Relaxed surfaces of Y10O21 (P1)

Miller indices refer to the conventional cell with roughly a = 6.6 Å, b = 10.2 Å, c = 6.2 Å, alpha = 97.2°, beta = 93.7°, gamma = 70.6°. A slab's termination, or an adsorbate's site, needn't be the most stable one. Unless it was free, the lattice is the bulk crystal's, which may come from another functional.

A (131) slab (84 O and 40 Y atoms), relaxed in r2SCAN+rVV10 with the first 51 atoms held:
124
Lattice="9.2569 0 0 -1.9821 14.6163 0 0 0 26.4083" pbc="T T F"
O 0.798 7.403 11.337
O 5.215 1.5 11.481
O 2.946 4.439 11.451
Y 7.641 7.845 11.476
O 7.763 10.243 11.495
O 5.479 13.148 11.506
Y 2.85 2.049 11.555
Y 0.61 5.041 11.608
Y 5.474 10.744 11.663
Y 3.152 13.797 11.66
Y 8.592 1.715 12.126
Y 6.35 4.669 12.063
Y 4.084 7.585 12.097
Y 1.833 10.385 12.122
O 6.24 2.261 12.212
O 3.992 5.186 12.173
Y -0.37 13.378 12.172
O 6.497 13.919 12.247
O 1.712 8.052 12.285
O -0.491 10.953 12.306
O 1.322 0.905 12.833
O 8.345 3.864 12.841
O 5.998 6.773 12.846
O 1.666 12.547 12.871
O 3.896 9.669 13.008
O -0.765 6.901 13.4
O 3.515 2.476 13.629
O 1.339 5.367 13.71
O -0.979 8.336 13.68
O 3.777 14.236 13.725
O 6.088 11.245 13.774
O 5.707 4.123 14.212
O 7.855 1.159 14.325
Y 3.294 4.565 14.351
O 3.415 6.963 14.37
O 1.132 9.868 14.381
O -1.115 12.836 14.356
Y 5.778 13.386 14.43
Y 5.52 1.761 14.483
Y 1.126 7.464 14.538
Y -1.196 10.517 14.535
Y 2.003 1.389 14.938
O 8.901 1.906 15.048
Y -0.264 4.305 14.972
Y 6.743 7.105 14.997
Y 4.539 10.098 15.047
Y 2.262 13.052 15.001
O 2.15 10.639 15.122
O -0.089 13.597 15.087
O 6.621 4.772 15.16
O 4.418 7.673 15.18
O -1.582 13.645 7.537
O 2.903 8.985 7.998
O 0.723 11.889 8.131
O 0.405 0.358 8.156
O 7.434 3.161 8.16
O 5.162 6.134 8.151
O 5.159 10.664 8.35
O 0.276 4.771 8.538
O 7.26 7.674 8.58
Y 2.694 11.072 8.628
O 2.798 13.486 8.638
O 2.494 1.788 8.686
Y 7.151 5.306 8.711
Y 0.174 2.486 8.822
Y 4.923 8.285 8.753
Y 0.463 13.982 8.764
O 3.614 2.598 9.237
O 1.358 5.53 9.211
Y 1.461 7.933 9.216
O -0.893 8.455 9.19
Y 5.987 2.053 9.342
Y 3.721 5.03 9.327
Y -0.8 10.848 9.267
O 6.072 11.313 9.342
Y 6.236 13.679 9.325
O 3.884 14.257 9.299
O 5.65 4.147 10.034
O 3.399 7.134 10.042
O 1.079 10.001 10.042
O 7.941 1.218 10.081
O -1.044 12.918 10.146
O 3.591 10.201 10.533
O 7.859 5.748 10.769
O 3.365 11.627 10.838
O 0.841 2.908 10.878
O 5.676 8.648 10.853
O 1.158 14.51 10.906
O 3.999 0.588 15.714
O 1.659 3.476 15.705
O 6.583 9.27 15.728
O 4.261 12.244 15.699
O -0.439 6.402 15.877
O 4.169 3.635 16.213
O 6.28 2.123 16.54
O 3.995 5.076 16.476
O -0.518 10.956 16.531
O 6.49 13.845 16.466
O 1.775 8.009 16.585
Y 8.193 1.31 17.232
O 1.291 0.797 17.319
Y 1.415 10.104 17.272
O 1.522 12.495 17.333
Y -0.832 13.044 17.26
O 8.313 3.686 17.391
Y 6.004 4.174 17.407
O 6.023 6.603 17.366
Y 3.695 7.232 17.354
O 3.757 9.551 17.405
Y 4.728 1.049 17.834
Y 2.461 3.849 17.822
Y 7.226 9.773 17.828
Y 4.969 12.726 17.788
Y 0.231 6.84 17.89
O 2.364 1.532 18.032
O 4.883 10.334 17.965
O 2.624 13.276 17.95
O 0.132 4.44 18.084
O 7.08 7.389 18.064
O 6.734 0.208 18.421
O 2.279 6.025 18.42
O -0.038 9 18.442
O 6.967 11.92 18.407
O 4.544 3.147 18.654

A (130) slab (63 O and 30 Y atoms), relaxed in r2SCAN+rVV10 with the first 37 atoms held:
93
Lattice="6.1582 0 0 -0.1494 18.4372 0 0 0 25.5958" pbc="T T F"
O 1.088 18.103 10.855
O 4.378 3.9 11.042
O 4.514 0.239 11.113
O 4.367 7.59 11.076
O 4.378 11.3 11.094
O 4.384 15.034 11.141
O 0.68 5.779 11.382
O 0.606 16.831 11.432
O 0.714 2.16 11.471
O 0.662 9.411 11.485
O 0.646 13.191 11.532
Y 3 2.044 11.692
Y 2.938 5.736 11.67
Y 2.957 9.445 11.715
Y 2.96 16.89 11.678
Y 2.945 13.174 11.758
Y 0.061 3.983 12.534
Y 0.031 11.299 12.607
Y 0.134 0.364 12.722
Y 0.044 7.562 12.676
Y -0.004 14.965 12.728
O 2.431 3.85 12.831
O 2.316 11.293 12.845
O 2.321 7.585 12.868
O 2.275 15.069 12.893
O 2.449 0.273 13.021
O 4.685 5.791 13.178
O 4.801 9.452 13.23
O 4.865 2.144 13.278
O 4.778 13.165 13.26
O 4.785 16.887 13.268
O 0.861 5.256 14.281
O 4.137 5.829 14.54
O 4.001 9.49 14.468
O 3.99 13.18 14.502
O 4.002 16.89 14.52
O 4.157 2.187 14.567
O 4.518 2.067 7.704
O 4.552 9.455 7.763
O 4.553 13.11 7.767
O 1.131 0.182 7.986
O 1.159 11.295 8.141
O 1.113 14.938 8.122
O 1.146 3.883 8.173
O 1.145 7.604 8.161
Y 3.284 0.375 8.334
Y 3.374 11.286 8.332
Y 3.298 3.694 8.501
Y 3.297 7.833 8.505
Y 3.268 14.721 8.483
Y 0.295 2.012 9.071
Y 0.33 9.462 9.088
Y 0.317 13.107 9.094
Y 0.532 16.811 9.087
Y 0.602 5.754 9.186
O 2.809 16.764 9.336
O 2.849 5.751 9.407
O 2.582 1.972 9.558
O 2.621 9.506 9.593
O 2.611 13.084 9.634
O 5.076 0.161 9.757
O 5.207 3.97 9.81
O 5.17 7.521 9.84
O 5.158 11.291 9.892
O 5.146 15.058 9.87
O 0.318 4.004 14.784
O 0.246 11.35 14.796
O 0.424 0.318 14.889
O 0.383 7.742 14.855
O 0.219 15.029 14.858
Y 2.507 11.339 15.123
Y 2.655 4.002 15.152
Y 2.489 15.068 15.172
Y 2.756 0.305 15.304
Y 2.685 7.67 15.266
Y 5.822 9.501 16.015
Y 5.835 13.178 16.036
O 1.909 2.2 16.148
Y 5.873 5.984 16.148
O 1.845 13.189 16.094
Y 5.778 16.931 16.059
Y 5.864 2.003 16.155
O 1.872 9.523 16.167
O 1.808 16.883 16.179
O 1.973 5.833 16.354
O 4.606 7.703 16.621
O 4.692 0.271 16.694
O 4.512 4.003 16.713
O 4.389 11.369 16.708
O 4.376 14.994 16.73
O 5.648 3.996 17.485
O 5.493 11.324 17.52
O 5.479 15.054 17.534

A (131) slab (84 O and 40 Y atoms), relaxed in r2SCAN+rVV10 with the first 50 atoms held:
124
Lattice="9.2569 0 0 -1.9821 14.6163 0 0 0 26.5706" pbc="T T F"
Y 8.203 1.285 11.247
O 1.526 12.495 11.221
O 8.325 3.683 11.266
O 6.041 6.588 11.276
O 3.795 9.556 11.251
Y 1.43 10.106 11.326
Y 6.036 4.184 11.434
Y 3.714 7.237 11.431
Y -0.81 13.097 11.379
Y 4.93 12.725 11.834
Y 4.646 1.025 11.868
Y 2.395 3.826 11.893
Y 0.192 6.818 11.943
Y 7.172 9.772 11.896
O 2.572 13.243 11.944
O 7.059 7.359 12.017
O 4.82 10.317 11.982
O 2.274 1.493 12.056
O 0.071 4.393 12.076
O 6.56 0.213 12.616
O 2.229 5.988 12.641
O -0.098 8.962 12.603
O 6.925 11.921 12.611
O 4.458 3.109 12.779
O 9.054 0.341 13.171
O 2.095 10.532 13.4
O 8.84 1.776 13.451
O 6.651 4.685 13.545
O 4.339 7.676 13.495
O -0.081 13.423 13.481
O 4.287 12.18 13.982
O 3.978 0.403 14.141
O -0.552 6.276 14.126
O 6.435 9.215 14.096
Y 1.874 12.621 14.122
O 1.694 3.308 14.151
Y 6.34 6.826 14.201
Y 1.689 0.904 14.309
Y 8.624 3.957 14.306
Y 4.1 9.818 14.254
Y 0.583 9.445 14.709
Y 7.573 12.362 14.743
Y 7.305 0.546 14.768
Y 5.101 3.538 14.818
Y 2.825 6.492 14.771
O 7.481 9.963 14.819
O 2.712 4.079 14.892
O 0.473 7.037 14.857
O 5.201 12.829 14.931
O 4.98 1.113 14.951
O 3.455 2.437 7.767
O 1.214 5.376 7.874
O 6.016 11.189 7.925
O 3.753 14.19 7.925
O -0.982 8.273 7.987
O 5.696 4.109 8.103
O -1.132 12.798 8.316
O 7.825 1.107 8.355
Y 3.225 4.526 8.397
O 3.356 6.928 8.415
Y 5.484 1.726 8.519
O 1.105 9.85 8.462
Y 5.754 13.338 8.483
Y 1.016 7.476 8.588
Y -1.238 10.425 8.568
Y 2.026 1.363 8.984
O 8.933 1.887 8.963
Y -0.241 4.269 9.048
O 6.643 4.787 9.043
O 2.212 10.668 9.017
O -0.059 13.588 8.977
Y 6.814 7.171 9.136
O 4.441 7.699 9.076
Y 4.559 10.112 9.105
Y 2.303 13.088 9.095
O 3.965 0.58 9.81
O 1.647 3.455 9.801
O 4.239 12.204 9.805
O -0.489 6.328 9.911
O 6.495 9.264 9.872
O 4.153 3.649 10.296
O 6.442 13.806 10.544
O 6.24 2.098 10.62
O 3.922 5.072 10.607
O -0.577 10.941 10.646
O 1.715 7.953 10.691
O 1.361 0.843 11.11
O 7.137 2.699 15.492
O 4.816 5.678 15.461
O 2.555 8.659 15.497
O 0.243 11.511 15.495
O -1.862 14.456 15.648
O 2.756 11.714 15.991
O 7.044 7.276 16.215
O 2.574 13.157 16.242
O 0.025 4.367 16.31
O 4.857 10.175 16.323
O 2.33 1.444 16.352
Y 1.961 3.542 17.041
O 6.583 0.043 17.131
Y 4.263 0.697 17.127
O 2.056 5.928 17.091
Y -0.322 6.444 17.094
Y 6.758 9.33 17.066
O 4.29 2.991 17.162
O 6.913 11.734 17.157
Y 4.604 12.239 17.177
O 0.01 8.926 17.297
Y 7.776 3.178 17.596
Y 5.508 6.141 17.554
Y 3.346 9.108 17.618
Y 1.068 11.982 17.609
Y 0.792 0.283 17.665
O 5.428 3.753 17.723
O 3.167 6.709 17.692
O 7.643 0.81 17.843
O -1.273 12.501 17.847
O 1.069 9.684 17.895
O 0.521 2.429 18.221
O 7.472 5.293 18.167
O 5.276 8.229 18.196
O 0.871 14.115 18.212
O -0.801 8.344 18.358
O 3.15 11.235 18.43

A (130) slab (63 O and 30 Y atoms), relaxed in r2SCAN+rVV10 with the first 37 atoms held:
93
Lattice="6.1582 0 0 -0.1494 18.4372 0 0 0 25.3907" pbc="T T F"
O 2.218 1.333 10.889
O 5.495 1.907 11.147
O 5.359 5.568 11.076
O 5.348 9.257 11.11
O 5.359 12.968 11.127
O 5.365 16.702 11.175
O 1.661 7.446 11.416
O 1.736 0.061 11.465
O 1.695 3.828 11.505
O 1.642 11.078 11.518
O 1.627 14.858 11.566
Y 4.09 0.12 11.712
Y 3.981 3.711 11.725
Y 3.918 7.404 11.704
Y 3.938 11.112 11.749
Y 3.926 14.841 11.792
Y 1.042 5.65 12.567
Y 1.012 12.966 12.64
Y 1.025 9.229 12.709
Y 1.115 2.031 12.755
Y 0.977 16.633 12.762
O 3.412 5.517 12.865
O 3.302 9.253 12.901
O 3.297 12.96 12.879
O 3.256 16.736 12.927
O 3.43 1.94 13.055
O 5.666 7.458 13.211
O 5.916 0.117 13.302
O 5.846 3.812 13.311
O 5.782 11.119 13.263
O 5.759 14.832 13.293
O 1.842 6.923 14.315
O 4.982 11.158 14.502
O 4.971 14.847 14.536
O 5.132 0.12 14.553
O 5.138 3.854 14.601
O 5.118 7.497 14.573
O 5.663 0.041 7.776
O 5.637 3.739 7.816
O 5.588 7.42 7.831
O 5.585 11.132 7.884
O 5.59 14.794 7.882
O 2.219 1.894 8.011
O 2.208 5.556 8.194
O 2.173 9.279 8.173
O 2.143 16.653 8.169
Y 4.396 1.897 8.254
O 2.187 12.976 8.251
Y 4.402 5.556 8.41
Y 4.363 9.274 8.366
Y 4.34 16.608 8.383
Y 4.38 12.974 8.475
Y 1.459 0.087 8.962
Y 1.437 3.699 9.1
Y 1.396 7.417 9.067
Y 1.391 11.111 9.134
Y 1.377 14.824 9.157
O 3.875 0.046 9.51
O 3.719 7.426 9.544
O 3.716 3.658 9.56
O 3.7 11.096 9.605
O 3.673 14.84 9.651
O 6.064 1.933 9.851
O 0.055 5.56 9.918
O -0.029 9.263 9.925
O 0.059 12.972 9.981
O -0.031 16.688 9.956
O 1.408 5.67 14.81
O 1.212 13.022 14.822
O 1.373 2.001 14.917
O 1.34 9.383 14.884
O 1.251 16.704 14.882
Y 3.458 13.019 15.168
Y 3.635 9.317 15.308
Y 3.587 16.737 15.321
Y 3.695 1.98 15.358
Y 3.772 5.673 15.361
Y 0.625 11.161 16.039
Y 0.721 0.131 16.09
Y 0.615 14.892 16.062
Y 0.65 3.733 16.197
Y 0.642 7.601 16.218
O 2.832 11.182 16.182
O 2.804 14.857 16.175
O 2.919 0.123 16.259
O 2.866 3.875 16.25
O 2.901 7.499 16.445
O 5.693 5.675 16.63
O 5.531 16.71 16.621
O 5.652 1.956 16.712
O 5.565 9.36 16.659
O 5.353 13.024 16.72
O 0.291 13.009 17.54

A (120) slab (63 O and 30 Y atoms), relaxed in r2SCAN+rVV10 with the first 38 atoms held:
93
Lattice="6.1582 0 0 0.2274 13.2962 0 0 0 29.4909" pbc="T T F"
Y 1.012 11.091 12.11
O 1.842 4.821 12.171
O 5.782 9.146 12.236
O 3.297 11.024 12.339
O 1.36 3.443 12.401
O 5.118 5.308 12.569
Y 3.713 3.436 12.654
Y 0.75 1.306 13.173
O 5.759 12.726 13.222
O 3.029 1.363 13.359
O 1.318 7.072 13.41
O 4.982 8.864 13.443
Y 3.604 6.902 13.592
O 5.539 3.024 14.19
Y 0.738 5.014 14.155
O 1.284 10.591 14.256
O 3.053 4.849 14.42
O 4.971 12.42 14.427
Y 3.542 10.476 14.523
Y 0.665 8.559 14.905
O 5.469 6.591 15.151
O 3.035 8.354 15.159
O 1.038 0.778 15.29
O 4.755 2.704 15.4
Y 3.334 0.752 15.522
O 5.289 10.141 15.994
Y 0.648 11.981 15.965
O 2.925 11.954 16.156
O 1.023 4.418 16.31
O 4.761 6.3 16.408
Y 3.322 4.344 16.525
Y 0.408 2.314 16.861
O 1.465 9.339 16.922
O 5.177 0.368 16.987
O 2.693 2.246 17.09
O 0.983 7.962 17.151
O 4.741 9.827 17.319
Y 3.337 7.955 17.404
O 2.099 12.15 7.941
O 5.268 0.71 7.976
Y 4.254 12.237 8.41
O 6.226 8.27 8.479
Y 1.567 10.139 8.555
O 1.863 2.483 8.676
O 3.672 10.055 8.748
O 5.269 4.33 8.751
Y 4.076 2.388 8.892
Y 1.042 0.496 9.216
O 1.826 6.049 9.534
O 5.458 7.884 9.529
O 6.253 11.659 9.501
O 3.317 0.415 9.787
Y 3.98 5.856 9.757
Y 1.034 4.047 9.969
O 5.854 2.067 10.453
O 3.442 3.845 10.496
O 1.676 9.518 10.618
O 5.286 11.494 10.609
Y 3.973 9.475 10.829
Y 1.132 7.393 11.177
O 5.667 5.671 11.276
O 3.38 7.392 11.415
O 1.579 13.179 11.571
O 5.137 1.789 11.678
Y 3.865 13.139 11.841
Y 0.439 5.848 17.863
O 5.188 3.952 17.958
O 2.725 5.896 18.082
O 4.418 0.067 18.21
O 0.889 11.588 18.178
Y 3.171 11.482 18.367
Y 0.337 9.536 18.92
O 0.651 1.816 18.977
O 5.167 7.553 18.966
O 4.404 3.613 19.136
O 2.683 9.382 19.121
Y 2.912 1.725 19.328
Y 0.317 13.119 19.707
O 2.496 12.991 19.814
O 0.797 5.33 19.903
O 5.004 11.094 20.03
O 4.384 7.302 20.191
Y 3.125 5.216 20.411
Y 6.209 3.309 20.676
O 4.811 1.352 20.833
O 2.253 3.222 20.779
O 0.704 8.846 20.975
Y 2.835 8.787 21.14
O 4.369 10.619 21.151
Y 0.15 6.697 21.405
O 5.928 1.141 21.636
O 5.034 4.912 21.683
O 2.318 6.772 21.783

A (120) slab (63 O and 30 Y atoms), relaxed in r2SCAN+rVV10 with the first 38 atoms held:
93
Lattice="6.1582 0 0 0.2274 13.2962 0 0 0 29.4909" pbc="T T F"
Y 1.012 11.091 12.11
O 1.842 4.821 12.171
O 5.782 9.146 12.236
O 3.297 11.024 12.339
O 1.36 3.443 12.401
O 5.118 5.308 12.569
Y 3.713 3.436 12.654
Y 0.75 1.306 13.173
O 5.759 12.726 13.222
O 3.029 1.363 13.359
O 1.318 7.072 13.41
O 4.982 8.864 13.443
Y 3.604 6.902 13.592
O 5.539 3.024 14.19
Y 0.738 5.014 14.155
O 1.284 10.591 14.256
O 3.053 4.849 14.42
O 4.971 12.42 14.427
Y 3.542 10.476 14.523
Y 0.665 8.559 14.905
O 5.469 6.591 15.151
O 3.035 8.354 15.159
O 1.038 0.778 15.29
O 4.755 2.704 15.4
Y 3.334 0.752 15.522
O 5.289 10.141 15.994
Y 0.648 11.981 15.965
O 2.925 11.954 16.156
O 1.023 4.418 16.31
O 4.761 6.3 16.408
Y 3.322 4.344 16.525
Y 0.408 2.314 16.861
O 1.465 9.339 16.922
O 5.177 0.368 16.987
O 2.693 2.246 17.09
O 0.983 7.962 17.151
O 4.741 9.827 17.319
Y 3.337 7.955 17.404
O 2.097 12.158 7.937
O 5.269 0.715 7.977
Y 4.253 12.24 8.408
O 6.174 8.334 8.46
Y 1.563 10.148 8.552
O 1.865 2.484 8.674
O 5.269 4.335 8.743
O 3.667 10.065 8.746
Y 4.077 2.396 8.891
Y 1.044 0.5 9.218
O 1.83 6.053 9.534
O 5.472 7.891 9.535
O 6.251 11.665 9.501
O 3.319 0.416 9.786
Y 3.982 5.856 9.759
Y 1.034 4.055 9.963
O 5.855 2.071 10.454
O 3.438 3.845 10.497
O 1.675 9.519 10.615
O 5.287 11.495 10.61
Y 3.971 9.476 10.824
Y 1.134 7.392 11.177
O 5.671 5.666 11.275
O 3.382 7.394 11.418
O 1.58 13.18 11.571
O 5.136 1.787 11.676
Y 3.866 13.139 11.84
Y 0.438 5.848 17.862
O 5.187 3.953 17.958
O 2.724 5.895 18.084
O 4.416 0.068 18.209
O 0.888 11.586 18.178
Y 3.169 11.483 18.369
Y 0.338 9.534 18.921
O 0.651 1.817 18.975
O 5.165 7.553 18.966
O 4.41 3.615 19.14
O 2.683 9.38 19.121
Y 2.914 1.725 19.331
Y 0.316 13.121 19.704
O 2.494 12.991 19.812
O 0.792 5.333 19.904
O 5.005 11.088 20.031
O 4.384 7.302 20.191
Y 3.119 5.214 20.407
Y 6.21 3.303 20.675
O 4.806 1.343 20.843
O 2.251 3.224 20.778
O 0.703 8.846 20.975
Y 2.834 8.786 21.14
O 4.342 10.637 21.145
Y 0.149 6.699 21.407
O 5.934 1.137 21.633
O 5.032 4.912 21.682
O 2.316 6.771 21.783

A (121) slab (63 O and 30 Y atoms), relaxed in r2SCAN+rVV10 with the first 37 atoms held:
93
Lattice="9.2569 0 0 2.9275 11.6952 0 0 0 27.0841" pbc="T T F"
O 7.461 0.612 11.545
Y 5.134 1.279 11.536
O 8.345 6.109 11.528
O 10.596 7.78 12.002
Y 1.612 0.999 12.135
O 8.479 1.542 12.074
O 1.322 3.239 12.248
O 3.415 9.489 12.249
Y 10.383 10.016 12.289
O 3.515 4.957 12.634
O 5.707 6.698 12.794
Y 3.294 7.16 12.821
Y 6.743 9.781 12.822
O 4.418 10.376 12.86
O 3.649 0.366 13.016
O 5.759 2.212 13.429
Y 8.993 7.06 13.486
O 7.855 3.852 13.633
Y 5.52 4.474 13.637
O 6.621 7.56 13.554
O 8.805 9.304 13.857
O 8.901 4.754 14.149
Y 2.003 4.225 14.17
O 10.998 11.02 14.212
Y 7.76 1.561 14.321
O 0.867 1.01 14.385
O 1.651 6.457 14.411
O 3.93 8.177 14.836
O 1.893 1.928 14.906
O 4.145 6.718 14.917
Y 4.244 1.378 14.957
O 3.997 3.637 15.122
O 6.041 9.835 15.139
Y 3.714 10.502 15.129
O 6.249 5.307 15.595
Y 9.449 10.222 15.728
O 7.059 10.764 15.667
O 8.529 1.578 7.108
O 0.518 1.089 7.685
Y 9.661 3.394 8.105
O 2.401 3.003 8.511
O 5.578 10.25 8.531
O 4.812 0.14 8.663
Y 2.551 0.811 8.791
O 10.026 9.162 9.024
O 7.785 7.389 9.099
Y 8.16 0.599 9.229
Y 7.54 9.548 9.245
O 5.844 0.846 9.303
O 8.362 2.685 9.603
O 10.024 4.826 9.764
O 10.987 9.955 9.815
O 2.902 6.31 9.998
Y 4.119 9.528 9.956
Y 9.821 7.012 10.071
O 0.94 0.031 10.229
O 4.014 7.173 10.428
Y 2.812 3.995 10.563
Y 6.381 6.679 10.612
O 3.163 1.698 10.707
O 5.158 3.494 10.779
O 5.997 8.885 10.875
O 6.19 4.391 11.241
O 8.268 10.609 11.242
O 8.509 9.154 11.302
Y 8.606 3.868 11.379
O 6.25 0.802 15.835
O 8.364 7.026 15.922
Y 6.042 7.541 15.912
O 8.467 2.531 16.176
Y 8.186 4.709 16.417
O 9.393 7.897 16.428
O 11.46 9.697 16.502
O 1.28 4.243 16.645
Y 2.454 7.362 16.61
Y 4.717 4.503 17.04
O 4.376 11.434 16.962
Y 1.135 1.928 17.15
O 2.359 5.09 17.179
O 3.493 1.454 17.339
O 4.569 6.63 17.516
Y 6.957 1.784 17.74
O 6.313 8.678 17.743
O 4.598 2.303 17.822
O 6.747 3.951 17.891
Y 6.301 10.804 17.935
O 8.649 10.551 18.009
O 8.923 1.174 18.541
Y 2.821 10.599 18.461
O 9.717 11.26 18.555
O 2.818 8.351 18.677
Y 4.81 8.049 19.146
O 4.806 10.208 19.428

A (120) slab (63 O and 30 Y atoms), relaxed in r2SCAN+rVV10 with the first 37 atoms held:
93
Lattice="6.1582 0 0 0.2274 13.2962 0 0 0 29.4204" pbc="T T F"
Y 0.288 13.078 12.016
O 5.092 11.109 12.261
O 2.658 12.873 12.269
O 0.662 5.296 12.401
O 4.378 7.223 12.51
Y 2.957 5.27 12.632
O 4.685 1.363 13.104
Y 6.202 3.203 13.075
O 2.321 3.176 13.267
O 0.646 8.937 13.421
O 4.384 10.819 13.518
Y 2.945 8.862 13.635
O 0.861 0.561 14.032
Y 6.19 6.832 13.971
O 4.801 4.886 14.097
O 2.316 6.765 14.201
O 0.606 12.48 14.262
O 4.137 1.049 14.43
Y 2.96 12.473 14.515
Y 6.155 10.343 15.034
O 4.778 8.466 15.083
O 2.275 10.4 15.22
O 0.337 2.813 15.271
O 4.001 4.605 15.304
Y 2.624 2.643 15.453
Y 5.916 0.755 16.016
O 0.303 6.332 16.117
O 4.785 12.061 16.051
O 2.072 0.59 16.282
O 3.99 8.161 16.288
Y 2.561 6.217 16.384
Y 5.842 4.3 16.766
O 4.488 2.332 17.012
O 2.054 4.095 17.02
O 0.285 9.815 17.151
O 4.002 11.741 17.261
Y 2.581 9.788 17.383
O 1.187 0.717 7.791
O 4.559 2.685 7.865
Y 3.355 0.896 8.243
O 1.016 9.116 8.4
O 5.577 9.966 8.366
Y 0.948 12.031 8.44
O 1.193 4.384 8.711
O 3.036 11.963 8.659
O 4.627 6.249 8.845
Y 3.411 4.319 8.885
Y 0.343 2.379 9.087
O 5.318 0.231 9.337
O 0.993 8.2 9.398
O 4.966 9.681 9.537
O 2.62 2.28 9.648
Y 3.521 7.707 9.878
Y 0.313 5.759 10.103
O 5.134 3.913 10.374
O 4.411 0.081 10.502
O 1 11.493 10.542
O 2.532 5.974 10.567
Y 3.308 11.427 10.748
Y 0.454 9.51 11.32
O 0.619 1.786 11.382
O 5.239 7.591 11.357
O 2.687 9.347 11.44
O 4.352 3.655 11.581
Y 2.888 1.723 11.708
Y 5.876 7.729 17.772
O 4.386 5.866 17.877
O 2.001 7.711 17.997
O 6.134 0.166 18.199
O 3.807 1.947 18.253
Y 2.256 0.126 18.422
O 0.218 3.154 18.676
Y 5.762 11.373 18.711
O 4.447 9.388 18.917
O 1.897 11.286 18.879
O 0.241 4.504 18.976
O 3.752 5.61 19.165
Y 2.526 3.627 19.439
Y 5.421 1.538 19.924
O 6.218 7.178 19.855
O 4.254 12.926 19.946
O 1.52 1.64 19.98
O 3.536 9.23 20.071
Y 2.327 7.144 20.346
O 4.403 3.292 20.687
O 6.083 10.843 20.809
O 1.546 5.068 20.902
Y 5.384 5.282 20.888
O 3.258 12.82 20.948
Y 2.036 10.762 20.967
Y 5.504 8.663 21.213
O 1.509 8.765 21.642
O 4.236 6.931 21.705

A (120) slab (63 O and 30 Y atoms), relaxed in r2SCAN+rVV10 with the first 37 atoms held:
93
Lattice="6.1582 0 0 0.2274 13.2962 0 0 0 29.4204" pbc="T T F"
Y 0.288 13.078 12.016
O 5.092 11.109 12.261
O 2.658 12.873 12.269
O 0.662 5.296 12.401
O 4.378 7.223 12.51
Y 2.957 5.27 12.632
O 4.685 1.363 13.104
Y 6.202 3.203 13.075
O 2.321 3.176 13.267
O 0.646 8.937 13.421
O 4.384 10.819 13.518
Y 2.945 8.862 13.635
O 0.861 0.561 14.032
Y 6.19 6.832 13.971
O 4.801 4.886 14.097
O 2.316 6.765 14.201
O 0.606 12.48 14.262
O 4.137 1.049 14.43
Y 2.96 12.473 14.515
Y 6.155 10.343 15.034
O 4.778 8.466 15.083
O 2.275 10.4 15.22
O 0.337 2.813 15.271
O 4.001 4.605 15.304
Y 2.624 2.643 15.453
Y 5.916 0.755 16.016
O 0.303 6.332 16.117
O 4.785 12.061 16.051
O 2.072 0.59 16.282
O 3.99 8.161 16.288
Y 2.561 6.217 16.384
Y 5.842 4.3 16.766
O 4.488 2.332 17.012
O 2.054 4.095 17.02
O 0.285 9.815 17.151
O 4.002 11.741 17.261
Y 2.581 9.788 17.383
O 1.188 0.716 7.792
O 4.559 2.684 7.867
Y 3.356 0.892 8.245
O 1.015 9.109 8.403
O 5.581 9.962 8.368
Y 0.948 12.029 8.442
O 1.192 4.383 8.711
O 3.037 11.961 8.659
O 4.627 6.248 8.845
Y 3.409 4.321 8.887
Y 0.345 2.378 9.089
O 5.32 0.23 9.337
O 0.992 8.194 9.403
O 4.965 9.68 9.537
O 2.622 2.28 9.648
Y 3.519 7.708 9.879
Y 0.313 5.76 10.104
O 5.134 3.912 10.373
O 4.411 0.081 10.5
O 1 11.492 10.542
O 2.533 5.972 10.566
Y 3.308 11.427 10.75
Y 0.453 9.509 11.322
O 0.619 1.786 11.379
O 5.238 7.591 11.357
O 2.687 9.346 11.438
O 4.352 3.655 11.578
Y 2.888 1.722 11.71
Y 5.877 7.728 17.778
O 4.37 5.874 17.882
O 1.998 7.711 18
O 6.138 0.165 18.19
O 3.81 1.951 18.254
Y 2.26 0.131 18.427
O 0.201 3.235 18.69
Y 5.767 11.375 18.717
O 4.442 9.389 18.911
O 1.904 11.288 18.886
O 0.252 4.599 18.963
O 3.748 5.604 19.166
Y 2.506 3.609 19.45
Y 5.452 1.564 19.905
O 6.214 7.189 19.865
O 1.533 1.625 19.976
O 4.282 12.93 19.952
O 3.541 9.217 20.071
Y 2.325 7.138 20.35
O 4.401 3.296 20.694
O 6.089 10.826 20.807
O 1.545 5.068 20.921
Y 5.383 5.275 20.892
Y 2.046 10.746 20.973
O 3.359 12.71 20.993
Y 5.507 8.665 21.229
O 4.232 6.927 21.709
O 1.514 8.753 21.658
